Relaxed structures from a DFT study of Mo on Se's site beside a vacancy of Se in the same plane in free-standing monolayer 2H-MoSe2

They can include metastable forms and reference structures, such as a clean host or a free molecule. Learned potentials proposed many of the starting structures, and made any amorphous part.

A slab (Mo37Se70, charge -1, net moment 1 μB), relaxed in r2SCAN+rVV10:
107
Lattice="19.822 0 0 -9.911 17.1663 0 0 0 19" pbc="T T F"
Se 1.7 4.901 7.586
Se 0.087 1.865 7.844
Se 16.558 1.918 7.943
Se -1.626 4.737 7.895
Se 5.022 4.763 7.876
Se -3.307 7.642 7.944
Se -0.014 7.631 7.883
Se 3.327 7.697 7.854
Se 8.165 16.161 7.862
Se 3.272 1.929 7.978
Se 6.602 1.911 8.023
Se 9.918 1.909 8.042
Se 13.234 1.915 8.026
Se 14.864 4.749 7.958
Se 8.293 4.761 8.011
Se 11.581 4.761 8.033
Se 6.636 7.636 7.971
Se 9.939 7.62 8.024
Se 13.233 7.616 8.034
Se -4.952 10.491 8.042
Se -1.665 10.493 8.012
Se 1.631 10.517 7.963
Se 4.953 10.508 7.971
Se 8.273 10.488 8.005
Se 11.585 10.481 8.037
Se 6.578 13.331 7.979
Se 9.932 13.344 8.009
Se -0.027 13.37 8.03
Se 3.275 13.362 8
Se -8.187 16.178 7.965
Se 1.628 16.224 8.031
Se 4.919 16.216 7.987
Se -6.601 13.345 8.058
Se -3.319 13.363 8.058
Se -4.972 16.229 8.062
Se -1.673 16.226 8.059
Mo 1.569 3.194 9.435
Mo 0.136 5.564 9.41
Mo 3.298 5.724 9.393
Mo -1.456 2.816 9.524
Mo -3.281 5.715 9.541
Mo 1.649 8.553 9.549
Mo 9.87 17.068 9.484
Mo 16.532 0.006 9.593
Mo 4.909 2.922 9.602
Mo 14.937 2.866 9.645
Mo 6.6 5.725 9.618
Mo -1.644 8.533 9.615
Mo 4.949 8.58 9.594
Mo 3.291 11.436 9.635
Mo 6.597 11.437 9.645
Mo 4.943 14.303 9.644
Mo 8.23 14.302 9.613
Mo 3.271 0.021 9.699
Mo 6.578 0.024 9.709
Mo 9.903 0.01 9.703
Mo 13.213 0.004 9.67
Mo 8.254 2.87 9.684
Mo 11.582 2.862 9.692
Mo 9.925 5.717 9.685
Mo 13.254 5.698 9.675
Mo -4.921 8.563 9.673
Mo 8.266 8.578 9.656
Mo 11.579 8.573 9.69
Mo -6.6 11.435 9.708
Mo -3.3 11.437 9.696
Mo -0.003 11.437 9.658
Mo 9.916 11.44 9.671
Mo -8.268 14.325 9.68
Mo -4.966 14.321 9.72
Mo -1.665 14.313 9.709
Mo 1.639 14.309 9.679
Se 0.043 7.419 11.144
Mo 0.653 1.625 11.16
Se 16.712 1.944 11.226
Se 4.826 4.827 11.208
Se 3.251 7.526 11.173
Se 8.253 16.243 11.238
Se 9.912 1.925 11.349
Se 13.281 1.918 11.319
Se 6.54 1.972 11.314
Se 3.139 2.059 11.278
Se 8.228 4.787 11.32
Se 11.595 4.768 11.343
Se 14.996 4.754 11.293
Se -3.227 7.538 11.285
Se 6.577 7.626 11.278
Se 9.909 7.627 11.335
Se 13.252 7.606 11.332
Se -1.625 10.425 11.307
Se 1.649 10.419 11.268
Se 4.934 10.458 11.283
Se 8.245 10.486 11.312
Se 11.557 10.482 11.348
Se 0.002 13.332 11.338
Se 3.303 13.335 11.308
Se 6.598 13.353 11.295
Se 9.871 13.364 11.302
Se 1.66 16.216 11.341
Se 4.985 16.229 11.287
Se -0.214 4.009 11.414
Se -4.934 10.459 11.35
Se -3.307 13.343 11.366
Se -6.629 13.357 11.357
Se -1.668 16.232 11.36
Se -8.324 16.285 11.367
Se -4.985 16.25 11.369

A slab (Mo37Se70, charge -1, net moment 3 μB), relaxed in r2SCAN+rVV10:
107
Lattice="19.822 0 0 -9.911 17.1663 0 0 0 19" pbc="T T F"
Se 0.035 1.861 7.633
Se -1.65 4.868 7.684
Se 16.441 1.849 7.774
Se 1.671 4.822 7.803
Se 3.361 1.862 7.862
Se 14.825 4.764 7.873
Se -3.325 7.68 7.873
Se 0.015 7.685 7.887
Se -8.257 16.194 7.92
Se 8.262 16.188 7.92
Se 6.626 1.907 8.006
Se 9.917 1.908 8.036
Se 13.214 1.906 7.998
Se 4.946 4.775 8
Se 8.249 4.766 8.05
Se 11.545 4.761 8.02
Se 3.313 7.609 8.02
Se 9.894 7.619 8.046
Se 13.193 7.625 7.991
Se -4.967 10.508 7.985
Se -1.646 10.526 7.969
Se 1.668 10.496 8.014
Se 11.551 10.483 8.025
Se -6.61 13.348 7.997
Se 3.311 13.342 8.04
Se 6.607 13.334 8.028
Se 9.906 13.331 8.001
Se -3.292 13.359 8
Se 0.016 13.36 8.021
Se -4.921 16.192 7.966
Se -1.631 16.215 8.02
Se 1.659 16.211 8.027
Se 4.948 16.19 7.99
Se 6.598 7.619 8.056
Se 4.956 10.474 8.056
Se 8.249 10.475 8.053
Mo -1.572 2.907 9.211
Mo 1.563 2.862 9.366
Mo -3.285 5.693 9.417
Mo -0.041 5.688 9.416
Mo -0.008 0.111 9.5
Mo 16.568 0.026 9.564
Mo 4.92 2.853 9.613
Mo 14.96 2.882 9.554
Mo 3.234 5.655 9.622
Mo 13.246 5.704 9.629
Mo -4.946 8.575 9.608
Mo -1.658 8.572 9.563
Mo 1.631 8.556 9.633
Mo -3.303 11.444 9.642
Mo -4.954 14.308 9.647
Mo 8.276 14.326 9.643
Mo 11.548 14.324 9.63
Mo -6.615 17.153 9.568
Mo 9.924 0.001 9.688
Mo 13.242 0.005 9.659
Mo 8.255 2.852 9.692
Mo 11.585 2.862 9.678
Mo 6.578 5.705 9.699
Mo 9.913 5.713 9.7
Mo 4.939 8.558 9.706
Mo 8.251 8.57 9.714
Mo 11.565 8.573 9.679
Mo -6.607 11.447 9.662
Mo 0.001 11.439 9.659
Mo 3.3 11.434 9.698
Mo 6.607 11.442 9.706
Mo 9.91 11.444 9.687
Mo -1.646 14.304 9.672
Mo 1.662 14.308 9.689
Mo 4.971 14.312 9.68
Mo -3.306 17.162 9.655
Se 16.834 2.033 11.137
Se 3.125 1.917 11.152
Mo -0.228 2.489 11.159
Se 1.331 4.626 11.243
Se 15.029 4.758 11.212
Se -3.257 7.514 11.182
Se -0.074 7.5 11.191
Se -8.322 16.324 11.22
Se 8.332 16.34 11.232
Se 6.55 1.903 11.308
Se 9.93 1.909 11.342
Se 13.33 1.943 11.274
Se 4.871 4.722 11.306
Se 11.617 4.767 11.327
Se 3.236 7.554 11.305
Se 13.261 7.606 11.292
Se -1.66 10.44 11.276
Se 1.626 10.445 11.321
Se -4.941 10.464 11.295
Se 11.577 10.49 11.332
Se -3.312 13.344 11.311
Se -0.001 13.339 11.33
Se -6.622 13.379 11.301
Se 3.317 13.358 11.345
Se 6.637 13.389 11.334
Se 9.919 13.389 11.314
Se -4.995 16.229 11.281
Se -1.66 16.214 11.327
Se 1.684 16.227 11.336
Se 5.033 16.268 11.284
Se 8.246 4.754 11.352
Se 6.585 7.605 11.367
Se 9.926 7.62 11.356
Se 4.944 10.477 11.36
Se 8.265 10.494 11.36

A slab (Mo37Se70, charge -1, net moment 5 μB), relaxed in r2SCAN+rVV10:
107
Lattice="19.822 0 0 -9.911 17.1663 0 0 0 19" pbc="T T F"
Se 0.022 1.866 7.661
Se 1.689 4.821 7.658
Se 3.292 1.93 7.816
Se 16.525 1.918 7.837
Se -1.652 4.747 7.775
Se 5.008 4.761 7.819
Se 14.835 4.755 7.85
Se -0.003 7.626 7.807
Se -3.312 7.651 7.839
Se 3.325 7.676 7.807
Se -8.194 16.166 7.798
Se 8.186 16.18 7.79
Se 6.607 1.914 7.924
Se 13.218 1.913 7.934
Se 8.276 4.764 7.937
Se 11.56 4.763 7.944
Se 6.621 7.631 7.914
Se 9.919 7.622 7.946
Se 13.216 7.623 7.935
Se -4.953 10.492 7.933
Se -1.654 10.492 7.915
Se 1.647 10.501 7.901
Se 4.959 10.505 7.915
Se 8.262 10.489 7.934
Se 11.57 10.484 7.941
Se -6.598 13.338 7.928
Se 6.595 13.345 7.916
Se 9.916 13.344 7.906
Se -3.303 13.354 7.942
Se -0.007 13.361 7.939
Se 3.292 13.357 7.931
Se -4.94 16.218 7.911
Se -1.651 16.219 7.949
Se 1.639 16.218 7.945
Se 4.924 16.213 7.903
Se 9.911 1.91 7.953
Mo 1.516 2.959 9.314
Mo 0.053 5.572 9.341
Mo -9.9 17.15 9.344
Mo -1.478 2.821 9.397
Mo 3.309 5.722 9.373
Mo 16.518 5.717 9.427
Mo 3.275 0.033 9.504
Mo 16.528 0.025 9.504
Mo 4.905 2.89 9.517
Mo 14.919 2.879 9.543
Mo -1.643 8.533 9.519
Mo 1.647 8.54 9.497
Mo 4.943 8.577 9.543
Mo -8.263 14.322 9.549
Mo 8.259 14.331 9.536
Mo 6.592 0.015 9.587
Mo 9.907 0.005 9.61
Mo 13.219 0.005 9.585
Mo 8.246 2.864 9.598
Mo 11.573 2.862 9.603
Mo 6.592 5.716 9.557
Mo 9.914 5.718 9.605
Mo 13.238 5.705 9.576
Mo -4.93 8.568 9.568
Mo 8.259 8.581 9.589
Mo 11.57 8.579 9.599
Mo -6.601 11.441 9.596
Mo -3.299 11.436 9.588
Mo 0 11.433 9.574
Mo 3.299 11.436 9.573
Mo 6.605 11.449 9.583
Mo 9.913 11.449 9.585
Mo -4.964 14.319 9.586
Mo -1.657 14.308 9.602
Mo 1.648 14.307 9.597
Mo 4.956 14.314 9.574
Se 3.045 2.034 11.115
Se 16.704 1.973 11.124
Se 0.016 7.426 11.077
Se 3.251 7.531 11.136
Se 8.308 16.331 11.135
Se 6.531 1.939 11.22
Se 13.276 1.924 11.228
Se 4.836 4.78 11.154
Se 8.227 4.775 11.245
Se 14.98 4.767 11.189
Se -3.239 7.536 11.177
Se 6.577 7.62 11.218
Se 13.248 7.613 11.233
Se -1.636 10.427 11.211
Se 1.644 10.423 11.2
Se -4.938 10.465 11.242
Se 4.942 10.468 11.224
Se 8.255 10.496 11.242
Se -3.315 13.349 11.248
Se -0.002 13.332 11.247
Se 3.31 13.344 11.237
Se -6.625 13.373 11.232
Se 6.624 13.381 11.222
Se 9.901 13.385 11.209
Se 4.996 16.244 11.208
Se -8.299 16.312 11.173
Se -5.008 16.261 11.213
Mo 0.324 1.569 11.342
Se 9.906 1.917 11.26
Se -0.198 4.004 11.298
Se 11.59 4.769 11.254
Se 9.91 7.629 11.255
Se 11.565 10.494 11.25
Se -1.672 16.223 11.256
Se 1.662 16.218 11.255

A slab (Mo37Se70, charge -1, net moment 3 μB), relaxed in HSE06:
107
Lattice="19.6876 0 0 -9.8438 17.05 0 0 0 19" pbc="T T F"
Se 0.036 1.851 7.648
Se -1.645 4.843 7.695
Se 16.338 1.842 7.785
Se 1.665 4.787 7.804
Se 3.334 1.852 7.872
Se 14.719 4.73 7.876
Se -3.305 7.643 7.873
Se 0.013 7.64 7.888
Se -8.2 16.084 7.922
Se 8.205 16.078 7.921
Se 6.58 1.897 8.008
Se 9.851 1.899 8.037
Se 13.13 1.898 8.004
Se 4.912 4.745 8.004
Se 8.193 4.736 8.05
Se 11.466 4.731 8.02
Se 3.29 7.558 8.022
Se 9.826 7.569 8.044
Se 13.102 7.576 7.993
Se -4.935 10.444 7.985
Se 1.656 10.43 8.012
Se 8.192 10.405 8.049
Se 11.472 10.414 8.023
Se -1.635 10.46 7.971
Se 6.562 13.246 8.026
Se 9.838 13.241 8
Se -6.566 13.261 7.997
Se -3.269 13.273 8
Se 0.016 13.275 8.021
Se 3.288 13.255 8.039
Se -4.888 16.085 7.968
Se -1.619 16.109 8.021
Se 1.649 16.106 8.028
Se 4.915 16.084 7.99
Se 6.553 7.569 8.053
Se 4.922 10.405 8.053
Mo -1.557 2.892 9.219
Mo 1.551 2.844 9.373
Mo -0.027 5.649 9.409
Mo 16.407 5.671 9.414
Mo -0.009 0.102 9.495
Mo 6.56 -0.001 9.649
Mo 16.455 0.023 9.562
Mo 4.889 2.837 9.611
Mo 14.863 2.867 9.558
Mo 3.212 5.618 9.621
Mo 13.153 5.667 9.624
Mo -4.917 8.526 9.601
Mo -1.65 8.522 9.56
Mo 1.621 8.506 9.625
Mo -3.282 11.372 9.636
Mo -4.921 14.214 9.641
Mo 8.221 14.228 9.635
Mo 11.468 14.226 9.623
Mo -6.57 17.036 9.565
Mo 9.857 0.005 9.681
Mo 13.154 0.007 9.654
Mo 8.199 2.836 9.685
Mo 11.506 2.847 9.672
Mo 6.534 5.67 9.692
Mo 9.845 5.677 9.692
Mo 4.907 8.502 9.697
Mo 8.194 8.514 9.704
Mo 11.484 8.517 9.67
Mo -6.564 11.373 9.654
Mo 0.002 11.367 9.652
Mo 3.278 11.36 9.689
Mo 6.562 11.366 9.696
Mo 9.842 11.367 9.677
Mo -1.635 14.211 9.665
Mo 1.651 14.214 9.682
Mo 4.937 14.217 9.671
Se 3.11 1.901 11.145
Se 16.717 2.012 11.132
Mo -0.231 2.46 11.186
Se 1.336 4.597 11.235
Se 14.921 4.733 11.204
Se -3.242 7.479 11.172
Se -0.069 7.455 11.175
Se -8.265 16.209 11.208
Se 8.274 16.222 11.22
Se 6.509 1.892 11.296
Se 9.863 1.899 11.329
Se 13.238 1.932 11.263
Se 4.842 4.694 11.295
Se 8.191 4.725 11.337
Se 11.536 4.739 11.315
Se 3.215 7.51 11.29
Se 9.857 7.572 11.341
Se 13.168 7.56 11.277
Se -4.91 10.399 11.281
Se -1.649 10.378 11.263
Se 1.616 10.38 11.306
Se 4.911 10.408 11.343
Se 8.208 10.424 11.343
Se 11.497 10.421 11.317
Se -6.578 13.29 11.287
Se -3.289 13.257 11.297
Se 0 13.253 11.316
Se 3.295 13.269 11.329
Se 6.592 13.297 11.317
Se 9.851 13.296 11.3
Se -4.959 16.12 11.269
Se -1.648 16.107 11.314
Se 1.673 16.12 11.323
Se 4.998 16.156 11.273
Se 6.541 7.558 11.352

A slab (Mo37Se70, charge -1, net moment 1 μB), relaxed in HSE06:
107
Lattice="19.6876 0 0 -9.8438 17.05 0 0 0 19" pbc="T T F"
Se 0.053 1.831 7.634
Se -1.662 4.823 7.673
Se 16.333 1.842 7.79
Se 3.341 1.852 7.874
Se 14.746 4.741 7.907
Se 1.608 4.798 7.853
Se 0.012 7.615 7.906
Se -3.311 7.65 7.869
Se -8.188 16.074 7.923
Se 8.208 16.069 7.915
Se 6.58 1.902 8.021
Se 13.14 1.908 8.016
Se 4.894 4.748 8.022
Se 11.472 4.735 8.033
Se 3.281 7.553 8.039
Se 13.103 7.577 8.002
Se -4.934 10.444 7.991
Se 1.655 10.419 8.026
Se 11.473 10.411 8.03
Se -1.631 10.469 7.97
Se 6.56 13.239 8.031
Se 9.841 13.234 8.003
Se -6.561 13.258 8
Se -3.265 13.277 8.003
Se 0.021 13.279 8.027
Se 3.288 13.251 8.047
Se -4.881 16.087 7.973
Se -1.614 16.115 8.029
Se 1.655 16.112 8.039
Se 4.917 16.084 7.997
Se 9.856 1.905 8.051
Se 8.189 4.739 8.065
Se 6.547 7.566 8.07
Se 9.825 7.568 8.058
Se 4.918 10.398 8.065
Se 8.19 10.399 8.059
Mo -1.52 2.871 9.206
Mo 1.551 2.82 9.378
Mo -3.213 5.729 9.423
Mo -0.002 0.089 9.49
Mo -0.143 5.659 9.45
Mo 16.466 0.015 9.561
Mo 4.882 2.835 9.623
Mo 14.872 2.868 9.571
Mo 3.194 5.626 9.638
Mo 13.157 5.678 9.633
Mo -4.911 8.527 9.61
Mo -1.652 8.528 9.558
Mo 1.613 8.494 9.645
Mo -3.28 11.375 9.638
Mo -4.918 14.214 9.644
Mo 8.223 14.223 9.636
Mo 11.474 14.22 9.625
Mo -6.564 17.036 9.569
Mo 6.563 0 9.657
Mo 9.862 0.008 9.692
Mo 13.161 0.014 9.664
Mo 8.2 2.839 9.698
Mo 11.514 2.851 9.686
Mo 6.526 5.669 9.708
Mo 9.847 5.678 9.706
Mo 4.899 8.5 9.713
Mo 8.192 8.512 9.717
Mo 11.487 8.52 9.681
Mo -6.563 11.373 9.659
Mo 0.002 11.369 9.658
Mo 3.276 11.356 9.699
Mo 6.56 11.361 9.705
Mo 9.842 11.364 9.684
Mo -1.632 14.215 9.67
Mo 1.655 14.217 9.689
Mo 4.938 14.215 9.677
Se 16.741 2.005 11.131
Se 3.108 1.894 11.159
Mo -0.242 2.443 11.18
Se 1.284 4.581 11.224
Se 14.955 4.763 11.188
Se -3.223 7.503 11.199
Se -0.102 7.466 11.205
Se -8.261 16.204 11.207
Se 8.282 16.215 11.218
Se 6.508 1.893 11.306
Se 9.867 1.903 11.34
Se 13.247 1.938 11.277
Se 4.828 4.691 11.309
Se 11.543 4.743 11.328
Se 3.207 7.508 11.313
Se 13.172 7.564 11.289
Se -4.906 10.402 11.286
Se -1.649 10.383 11.264
Se 1.61 10.379 11.316
Se 11.499 10.423 11.325
Se -6.575 13.289 11.292
Se -3.286 13.259 11.301
Se 0.002 13.256 11.321
Se 3.297 13.269 11.337
Se 6.594 13.296 11.322
Se 9.853 13.294 11.302
Se -4.957 16.119 11.274
Se -1.645 16.108 11.322
Se 1.679 16.123 11.331
Se 5.007 16.156 11.277
Se 8.189 4.727 11.351
Se 6.537 7.556 11.366
Se 9.858 7.573 11.352
Se 4.908 10.408 11.355
Se 8.208 10.424 11.352

A slab (Mo37Se70, charge -2, net moment 2 μB), relaxed in r2SCAN+rVV10:
107
Lattice="19.822 0 0 -9.911 17.1663 0 0 0 19" pbc="T T F"
Se 1.681 4.918 7.577
Se -1.668 4.733 7.836
Se 5.037 4.774 7.845
Se 0.087 1.882 7.87
Se 16.559 1.919 7.944
Se 14.844 4.743 7.937
Se -0.013 7.63 7.865
Se -3.315 7.651 7.915
Se 3.334 7.685 7.852
Se 1.636 10.514 7.948
Se 8.164 16.167 7.862
Se 3.251 1.946 7.993
Se 6.605 1.908 8.005
Se 9.919 1.906 8.031
Se 13.231 1.91 8.018
Se 8.294 4.76 8.001
Se 11.574 4.757 8.023
Se 6.639 7.638 7.962
Se 9.936 7.621 8.018
Se 13.227 7.619 8.022
Se -4.954 10.498 8.031
Se -1.662 10.499 7.994
Se 4.955 10.508 7.963
Se 8.272 10.492 8.004
Se 11.582 10.487 8.033
Se 6.577 13.334 7.979
Se -3.317 13.367 8.049
Se -0.023 13.37 8.022
Se 3.278 13.363 7.995
Se 9.931 13.353 8.01
Se -8.19 16.193 7.971
Se 1.632 16.222 8.026
Se 4.922 16.217 7.988
Se -6.602 13.353 8.054
Se -4.972 16.235 8.055
Se -1.67 16.225 8.05
Mo 0.056 5.536 9.376
Mo 3.324 5.679 9.363
Mo -1.468 2.862 9.517
Mo 1.56 3.267 9.468
Mo -3.296 5.72 9.506
Mo 1.657 8.554 9.532
Mo 9.863 17.069 9.491
Mo 16.533 0.003 9.596
Mo 4.922 2.945 9.57
Mo 14.929 2.867 9.634
Mo 6.6 5.722 9.605
Mo -1.65 8.536 9.589
Mo 4.955 8.582 9.582
Mo 0.001 11.434 9.644
Mo 3.29 11.434 9.627
Mo 6.593 11.438 9.643
Mo 4.942 14.303 9.643
Mo 8.226 14.304 9.613
Mo 3.284 0.023 9.702
Mo 6.582 0.021 9.699
Mo 9.905 0.008 9.695
Mo 13.213 0.003 9.667
Mo 8.255 2.867 9.67
Mo 11.58 2.859 9.683
Mo 9.923 5.716 9.676
Mo 13.246 5.698 9.661
Mo -4.923 8.565 9.655
Mo 8.267 8.579 9.651
Mo 11.578 8.575 9.682
Mo -6.6 11.44 9.7
Mo -3.296 11.439 9.682
Mo 9.915 11.444 9.669
Mo -8.266 14.332 9.68
Mo -4.961 14.323 9.713
Mo -1.661 14.312 9.699
Mo 1.641 14.307 9.673
Mo 0.696 1.643 11.142
Se 0.036 7.403 11.107
Se 3.255 7.494 11.14
Se 16.715 1.956 11.216
Se 4.822 4.818 11.216
Se 8.253 16.241 11.243
Se 9.909 1.924 11.339
Se 13.28 1.919 11.312
Se 6.532 1.978 11.294
Se 3.156 2.056 11.3
Se 8.223 4.783 11.309
Se 11.592 4.767 11.332
Se 14.994 4.761 11.272
Se -3.223 7.535 11.26
Se 6.575 7.623 11.268
Se 9.909 7.626 11.327
Se 13.254 7.606 11.318
Se -1.622 10.419 11.288
Se 1.65 10.41 11.256
Se -4.931 10.458 11.336
Se 4.928 10.454 11.278
Se 8.243 10.487 11.307
Se 11.559 10.484 11.34
Se 0.003 13.326 11.328
Se 3.301 13.33 11.303
Se 6.595 13.352 11.294
Se 9.872 13.369 11.299
Se 1.659 16.214 11.336
Se 4.983 16.229 11.286
Se -0.193 4.01 11.423
Se -3.302 13.341 11.355
Se -6.625 13.361 11.351
Se -4.974 16.249 11.366
Se -1.665 16.232 11.352
Se -8.32 16.295 11.366

A slab (Mo37Se70, charge -2, net moment 2 μB), relaxed in r2SCAN+rVV10:
107
Lattice="19.822 0 0 -9.911 17.1663 0 0 0 19" pbc="T T F"
Se 0.058 1.842 7.633
Se -1.65 4.834 7.643
Se 16.424 1.849 7.76
Se 3.383 1.858 7.838
Se 1.606 4.829 7.86
Se 14.865 4.784 7.894
Se -3.325 7.687 7.87
Se 0.009 7.662 7.911
Se -8.241 16.183 7.906
Se 8.256 16.173 7.896
Se 6.634 1.91 8
Se 9.921 1.913 8.032
Se 13.213 1.913 7.986
Se 4.925 4.784 8.006
Se 8.247 4.772 8.049
Se 11.555 4.768 8.017
Se 3.297 7.613 8.029
Se 13.199 7.632 7.992
Se -4.964 10.509 7.987
Se -1.643 10.536 7.966
Se 1.66 10.485 8.025
Se 11.553 10.485 8.026
Se -6.603 13.345 7.991
Se 3.305 13.337 8.038
Se 6.6 13.329 8.024
Se 9.906 13.33 7.999
Se -3.288 13.363 7.996
Se 0.018 13.362 8.02
Se -4.912 16.192 7.959
Se -1.626 16.217 8.013
Se 1.658 16.212 8.022
Se 4.939 16.186 7.977
Se 6.59 7.622 8.063
Se 9.895 7.623 8.05
Se 4.948 10.471 8.062
Se 8.246 10.474 8.055
Mo -1.558 2.877 9.204
Mo 1.619 2.827 9.37
Mo -3.191 5.749 9.419
Mo 16.561 0.021 9.544
Mo -0.009 0.082 9.473
Mo 14.949 2.877 9.548
Mo -0.187 5.716 9.469
Mo 13.238 0.011 9.649
Mo 4.924 2.846 9.605
Mo 3.218 5.679 9.632
Mo 13.252 5.717 9.622
Mo -4.94 8.578 9.611
Mo -1.666 8.588 9.564
Mo -3.3 11.451 9.641
Mo -8.264 14.32 9.621
Mo -4.95 14.309 9.642
Mo 8.27 14.325 9.633
Mo -6.6 17.16 9.557
Mo -3.299 17.163 9.648
Mo 9.925 0.003 9.683
Mo 8.259 2.856 9.687
Mo 11.59 2.865 9.672
Mo 6.573 5.705 9.699
Mo 9.917 5.714 9.699
Mo 1.622 8.551 9.654
Mo 4.927 8.559 9.714
Mo 8.249 8.572 9.717
Mo 11.569 8.577 9.681
Mo -6.604 11.449 9.662
Mo -0.003 11.445 9.663
Mo 3.293 11.434 9.703
Mo 6.602 11.441 9.708
Mo 9.91 11.445 9.686
Mo -1.644 14.31 9.669
Mo 1.661 14.311 9.687
Mo 4.964 14.311 9.673
Se 16.834 2.028 11.103
Mo -0.226 2.43 11.136
Se 3.15 1.909 11.167
Se 1.308 4.601 11.197
Se 15.071 4.779 11.177
Se -3.237 7.533 11.21
Se -0.108 7.52 11.234
Se -8.319 16.329 11.201
Se 8.329 16.347 11.216
Se 6.557 1.904 11.302
Se 9.935 1.913 11.336
Se 13.331 1.946 11.271
Se 4.861 4.72 11.302
Se 8.247 4.755 11.349
Se 11.628 4.769 11.324
Se 3.227 7.556 11.325
Se 13.266 7.608 11.294
Se 1.618 10.45 11.329
Se -4.937 10.468 11.295
Se -1.663 10.452 11.278
Se 11.579 10.494 11.332
Se -0.001 13.347 11.33
Se -6.618 13.382 11.298
Se -3.31 13.35 11.308
Se 3.315 13.362 11.344
Se 6.634 13.393 11.328
Se 9.918 13.396 11.306
Se -4.99 16.232 11.273
Se -1.656 16.219 11.324
Se 1.686 16.233 11.331
Se 5.032 16.273 11.271
Se 6.582 7.604 11.367
Se 9.928 7.621 11.355
Se 4.939 10.48 11.364
Se 8.264 10.497 11.36

A slab (Mo37Se70, charge -2), relaxed in r2SCAN+rVV10:
107
Lattice="19.822 0 0 -9.911 17.1663 0 0 0 19" pbc="T T F"
Se 1.656 4.914 7.572
Se -1.679 4.735 7.742
Se 0.085 1.908 7.848
Se 5.03 4.777 7.811
Se -0.031 7.603 7.846
Se 3.325 7.671 7.836
Se 8.179 16.189 7.846
Se 3.275 1.915 7.933
Se 16.583 1.946 7.916
Se 14.821 4.753 7.87
Se 6.625 7.639 7.939
Se -3.331 7.655 7.852
Se -1.664 10.504 7.934
Se 1.637 10.493 7.927
Se 4.952 10.505 7.947
Se -8.187 16.184 7.929
Se 6.611 1.902 7.953
Se 9.918 1.903 7.979
Se 13.223 1.907 7.954
Se 8.283 4.762 7.958
Se 11.558 4.762 7.967
Se 9.919 7.626 7.978
Se 13.205 7.629 7.959
Se -4.963 10.5 7.976
Se 8.262 10.495 7.98
Se 11.568 10.493 7.993
Se -6.607 13.349 8.01
Se 6.582 13.343 7.963
Se -3.311 13.361 7.997
Se -0.011 13.361 7.983
Se 3.29 13.361 7.972
Se 9.924 13.357 7.983
Se -4.957 16.218 8.001
Se -1.657 16.216 7.997
Se 1.645 16.217 7.986
Se 4.95 16.235 7.971
Mo 3.321 5.654 9.349
Mo 1.658 3.246 9.433
Mo -0.007 5.485 9.359
Mo -3.294 5.704 9.403
Mo 4.922 2.929 9.521
Mo -1.44 2.954 9.488
Mo 1.644 8.528 9.513
Mo -1.681 8.55 9.528
Mo 9.893 17.08 9.467
Mo 6.593 0.011 9.644
Mo 9.91 0.006 9.645
Mo 13.217 0.018 9.628
Mo 16.561 0.042 9.577
Mo 8.256 2.865 9.621
Mo 11.579 2.86 9.627
Mo 14.899 2.888 9.569
Mo 6.594 5.714 9.574
Mo 9.915 5.716 9.631
Mo 13.231 5.71 9.595
Mo -4.94 8.563 9.591
Mo 4.944 8.574 9.565
Mo 8.258 8.578 9.623
Mo 11.566 8.577 9.636
Mo -3.297 11.435 9.628
Mo -0.007 11.425 9.606
Mo 3.287 11.431 9.605
Mo 6.591 11.442 9.624
Mo 9.909 11.447 9.64
Mo -8.261 14.329 9.646
Mo 1.647 14.307 9.638
Mo 4.949 14.315 9.622
Mo 8.235 14.319 9.594
Mo 3.301 0.001 9.654
Mo -6.603 11.438 9.654
Mo -4.955 14.313 9.664
Mo -1.657 14.307 9.651
Mo 0.75 1.667 11.071
Se -0.019 7.387 11.065
Se 3.242 7.477 11.121
Se 6.542 1.966 11.242
Se 16.709 2.038 11.169
Se 4.827 4.791 11.188
Se 15.004 4.782 11.198
Se -3.239 7.5 11.184
Se 6.571 7.613 11.243
Se -1.638 10.411 11.242
Se 1.635 10.398 11.225
Se 8.272 16.266 11.223
Se 9.913 1.924 11.287
Se 13.277 1.937 11.264
Se 3.208 2.003 11.287
Se 8.226 4.775 11.267
Se 11.595 4.768 11.279
Se 9.907 7.621 11.288
Se 13.248 7.606 11.262
Se -4.929 10.448 11.283
Se 4.923 10.453 11.258
Se 8.242 10.486 11.283
Se 11.56 10.481 11.3
Se -3.298 13.33 11.304
Se 0.002 13.321 11.286
Se 3.301 13.335 11.277
Se -6.616 13.353 11.309
Se 6.599 13.363 11.273
Se 9.879 13.372 11.273
Se -4.953 16.23 11.314
Se -1.657 16.227 11.302
Se 1.664 16.22 11.293
Se -8.289 16.29 11.328
Se 4.995 16.258 11.254
Se -0.035 4.008 11.428
